Relaxed surfaces of NiCu (P4/mmm)

Miller indices refer to the conventional cell with roughly a = 2.5 Å, c = 3.6 Å. A slab's termination, or an adsorbate's site, needn't be the most stable one. Unless it was free, the lattice is the bulk crystal's, which may come from another functional.

A (211) slab (10 Cu and 10 Ni atoms, net moment 4.9 μB), relaxed in r2SCAN:
20
Lattice="4.3169 0 0 -1.4578 4.7626 0 0 0 23.6777" pbc="T T F"
Cu -0.721 2.392 7.147
Ni 2.802 4.757 7.195
Cu 2.12 0.665 8.069
Ni 1.436 3.053 8.111
Ni 0.006 1.296 9.177
Cu -0.703 3.675 9.215
Cu 2.157 1.939 10.239
Ni 1.433 4.32 10.24
Cu 0.73 0.214 11.313
Ni -0.003 2.589 11.323
Ni 2.89 0.861 12.355
Cu 2.157 3.236 12.365
Cu 0.73 1.511 13.439
Ni -0.003 3.892 13.438
Ni 2.881 2.154 14.5
Cu 2.132 4.537 14.463
Ni 1.451 0.397 15.566
Cu 0.767 2.785 15.609
Cu 3.608 1.058 16.53
Ni 2.944 3.455 16.483

A (321) slab (16 Cu and 16 Ni atoms, net moment 8 μB), relaxed in r2SCAN:
32
Lattice="4.9807 0 0 -1.2146 6.4688 0 0 0 24.2836" pbc="T T F"
Cu 1.299 6.457 7.144
Ni -1.194 6.461 7.205
Cu 3.739 4.05 7.764
Ni 1.25 4.102 7.813
Cu 1.281 1.72 8.355
Ni 3.771 1.675 8.389
Ni 0.03 5.741 9.083
Cu 2.515 5.737 9.131
Cu 0.001 3.331 9.775
Ni 2.493 3.336 9.757
Ni 0.002 0.962 10.439
Cu 2.487 0.958 10.44
Ni 1.254 5.023 11.139
Cu 3.757 5.024 11.126
Cu 1.251 2.628 11.81
Ni 3.738 2.63 11.812
Ni 1.243 0.232 12.472
Cu 3.73 0.234 12.473
Ni 2.512 4.308 13.145
Cu 0.009 4.307 13.158
Ni -0.002 1.9 13.845
Cu 2.493 1.904 13.843
Ni 1.273 5.995 14.527
Cu 3.765 6 14.509
Cu 1.251 3.594 15.153
Ni 3.736 3.589 15.201
Cu 3.7 1.142 15.929
Ni 1.209 1.187 15.895
Ni 2.516 5.229 16.471
Cu 0.027 5.281 16.52
Ni -0.021 2.87 17.079
Cu 2.467 2.874 17.139

A (312) slab (15 Cu and 15 Ni atoms, net moment 7.6 μB), relaxed in r2SCAN:
30
Lattice="4.9807 0 0 0.0245 6.095 0 0 0 24.188" pbc="T T F"
Cu 2.509 0.029 7.164
Ni 0.022 0.099 7.203
Ni 3.773 2.04 7.839
Cu 1.29 2.072 7.778
Cu 0.028 4.066 8.428
Ni 2.533 4.049 8.482
Ni 1.261 6.073 9.22
Cu 3.746 6.065 9.265
Ni 4.974 2.034 9.924
Cu 2.478 2.016 9.955
Ni 3.736 4.046 10.637
Cu 1.248 4.056 10.635
Ni 2.5 6.083 11.406
Cu 4.997 6.089 11.385
Ni 1.239 2.02 12.094
Cu 3.729 2.02 12.094
Cu 2.487 4.046 12.803
Ni 4.983 4.052 12.782
Cu 1.255 6.079 13.553
Ni 3.747 6.09 13.551
Cu 4.98 2.024 14.233
Ni 2.485 2.006 14.264
Cu 3.738 4.07 14.923
Ni 1.241 4.062 14.968
Ni 4.95 6.086 15.706
Cu 2.474 6.069 15.76
Ni 3.686 2 16.349
Cu 1.188 1.969 16.41
Ni 2.456 3.941 16.985
Cu 4.95 4.011 17.024

A (213) slab (13 Cu and 13 Ni atoms, net moment 6.9 μB), relaxed in r2SCAN:
26
Lattice="4.9807 0 0 1.2391 5.4149 0 0 0 23.8343" pbc="T T F"
Cu 2.434 0.008 7.132
Ni 6.134 5.409 7.18
Cu 2.465 3.413 7.844
Ni 4.942 3.459 7.895
Ni 3.733 1.455 8.636
Cu 1.234 1.461 8.656
Cu 1.262 4.845 9.523
Ni 3.742 4.841 9.486
Ni 2.505 2.834 10.29
Cu 4.995 2.837 10.306
Ni 1.272 0.857 11.111
Cu 3.755 0.851 11.106
Ni 1.264 4.27 11.917
Cu 3.754 4.27 11.917
Cu 2.514 2.273 12.729
Ni 4.996 2.268 12.723
Cu 1.274 0.287 13.528
Ni 3.763 0.291 13.544
Cu 1.265 3.694 14.311
Ni 3.766 3.698 14.348
Ni 2.535 1.669 15.198
Cu 5.034 1.663 15.178
Ni 2.565 5.08 15.939
Cu 5.043 5.126 15.991
Ni 1.374 3.13 16.655
Cu 3.835 3.116 16.702

A (105) slab (16 Cu and 16 Ni atoms, net moment 7.9 μB), relaxed in r2SCAN:
32
Lattice="2.4842 0 0 0 12.9131 0 0 0 24.328" pbc="T T F"
Ni 0 12.781 7.146
Cu 1.242 6.492 7.169
Cu 1.242 4.076 7.776
Ni 0 10.525 7.776
Cu 1.242 1.662 8.353
Ni 0 8.206 8.364
Ni 0 5.738 9.091
Cu 1.242 12.199 9.171
Ni 0 3.316 9.75
Cu 1.242 9.807 9.811
Cu 1.242 7.432 10.437
Ni 0 0.976 10.467
Cu 1.242 5.027 11.111
Ni 0 11.481 11.189
Cu 1.242 2.642 11.817
Ni 0 9.096 11.849
Cu 1.242 0.254 12.511
Ni 0 6.713 12.479
Ni 0 4.328 13.139
Cu 1.242 10.782 13.217
Ni 0 1.92 13.861
Cu 1.242 8.376 13.891
Cu 1.242 6.002 14.517
Ni 0 12.493 14.578
Cu 1.242 3.61 15.157
Ni 0 10.071 15.237
Cu 1.242 1.233 15.975
Ni 0 7.603 15.964
Ni 0 5.283 16.552
Cu 1.242 11.733 16.552
Ni 0 3.028 17.182
Cu 1.242 9.317 17.159

A (302) slab (28 Cu and 28 Ni atoms, net moment 13.6 μB), relaxed in r2SCAN:
56
Lattice="2.4842 0 0 0 23.3979 0 0 0 24.6356" pbc="T T F"
Cu 1.242 1.026 7.159
Ni 0 22.297 7.502
Ni 0 10.534 7.568
Cu 1.242 8.434 7.802
Cu 1.242 20.183 7.836
Ni 0 6.328 8.22
Ni 0 18.068 8.27
Cu 1.242 4.208 8.485
Cu 1.242 15.959 8.58
Ni 0 2.146 8.926
Ni 0 13.849 8.981
Cu 1.242 11.76 9.285
Cu 1.242 0.024 9.358
Ni 0 9.595 9.677
Ni 0 21.289 9.692
Cu 1.242 7.467 10.063
Cu 1.242 19.185 10.111
Ni 0 5.318 10.378
Ni 0 17.055 10.454
Cu 1.242 3.205 10.792
Cu 1.242 14.931 10.839
Ni 0 1.09 11.209
Ni 0 12.797 11.191
Cu 1.242 10.664 11.552
Cu 1.242 22.347 11.575
Ni 0 8.53 11.93
Ni 0 20.24 11.98
Cu 1.242 6.395 12.282
Cu 1.242 18.12 12.354
Ni 0 4.275 12.656
Ni 0 15.985 12.706
Cu 1.242 2.168 13.061
Cu 1.242 13.851 13.083
Ni 0 0.028 13.427
Ni 0 11.718 13.445
Cu 1.242 9.584 13.796
Cu 1.242 21.31 13.843
Ni 0 7.461 14.182
Ni 0 19.198 14.258
Cu 1.242 5.33 14.525
Cu 1.242 17.048 14.573
Ni 0 3.226 14.943
Ni 0 14.92 14.958
Cu 1.242 1.093 15.277
Cu 1.242 12.756 15.35
Ni 0 10.666 15.655
Ni 0 22.369 15.709
Cu 1.242 8.556 16.056
Cu 1.242 20.307 16.151
Ni 0 6.448 16.366
Ni 0 18.188 16.416
Cu 1.242 4.332 16.799
Cu 1.242 16.082 16.834
Ni 0 2.218 17.133
Ni 0 13.981 17.068
Cu 1.242 0.091 17.477

A (302) slab (14 Cu and 14 Ni atoms, net moment 6.8 μB), relaxed in r2SCAN with the first 10 atoms held:
28
Lattice="2.4842 0 0 0 11.699 0 0 0 24.2608" pbc="T T F"
Ni 0 5.338 10.444
Cu 1.242 3.212 10.818
Ni 0 1.086 11.193
Cu 1.242 10.66 11.568
Ni 0 8.534 11.943
Cu 1.242 6.408 12.318
Ni 0 4.283 12.693
Cu 1.242 2.157 13.067
Ni 0 0.031 13.442
Cu 1.242 9.605 13.817
Cu 1.242 1.041 7.162
Ni 0 10.604 7.489
Cu 1.242 8.483 7.82
Ni 0 6.359 8.254
Cu 1.242 4.243 8.533
Ni 0 2.168 8.932
Cu 1.242 0.03 9.346
Ni 0 9.593 9.678
Cu 1.242 7.478 10.084
Ni 0 7.483 14.207
Cu 1.242 5.348 14.553
Ni 0 3.226 14.948
Cu 1.242 1.075 15.344
Ni 0 10.696 15.665
Cu 1.242 8.591 16.077
Ni 0 6.49 16.388
Cu 1.242 4.39 16.819
Ni 0 2.292 17.065
